Sn5Se7 (P-3m1)

Sn5Se7 was modelled from Sn5Te7 (P-3m1; itself a constructed crystal) by replacing Te by Se.

Method
The geometry is from r2SCAN+rVV10 (VASP, 450 eV cutoff) under symmetry constraints. Single-point runs followed with LDA (GPAW). Values from rev-vdW-DF2 (VASP) follow a separate relaxation.

Computing times, on virtual CPUs of a shared Intel Xeon server
Method | k-points | One run
r2SCAN+rVV10 (VASP) | 8×8×1 | not given
rev-vdW-DF2 (VASP) | 8×8×1 | not given
LDA (GPAW) | 8×8×1 | 1.9 min on 2 CPUs
mBEEF (VASP) | 8×8×1 | not given
r2SCAN (VASP) | 8×8×1 | not given
One run is the wall time to compute the 12-atom cell from scratch, at fixed geometry with those k-points, plus any analysis of its bands, orbitals and charges, which differs between methods.

The density of states is a broadened average over interpolated bands, and can be 20% or more from the value at the Fermi level itself.

Properties
Method | Formation energy (eV/atom) | Volume per atom (Å³) | Density of states within 0.4 eV of E_F (states/eV per atom)
r2SCAN+rVV10 | −0.423 | 26.21 | 0.41
rev-vdW-DF2 | −0.400 | 26.35 | 0.47
LDA | n/a | n/a | 0.47

It has no band gap in r2SCAN+rVV10, and the states at the Fermi level are mainly Se p and Sn s.

Structure
data_Sn5Se7
_symmetry_space_group_name_H-M 'P-3m1'
_symmetry_Int_Tables_number 164
_cell_length_a 4.038
_cell_length_b 4.038
_cell_length_c 22.273
_cell_angle_alpha 90
_cell_angle_beta 90
_cell_angle_gamma 120
loop_
_atom_site_label
_atom_site_fract_x
_atom_site_fract_y
_atom_site_fract_z
Sn1 0 0 0
Sn2 0.3333 0.6667 0.1627
Sn3 0.3333 0.6667 0.4197
Se1 0 0 0.5
Se2 0 0 0.2283
Se3 0.6667 0.3333 0.3542
Se4 0.6667 0.3333 0.0747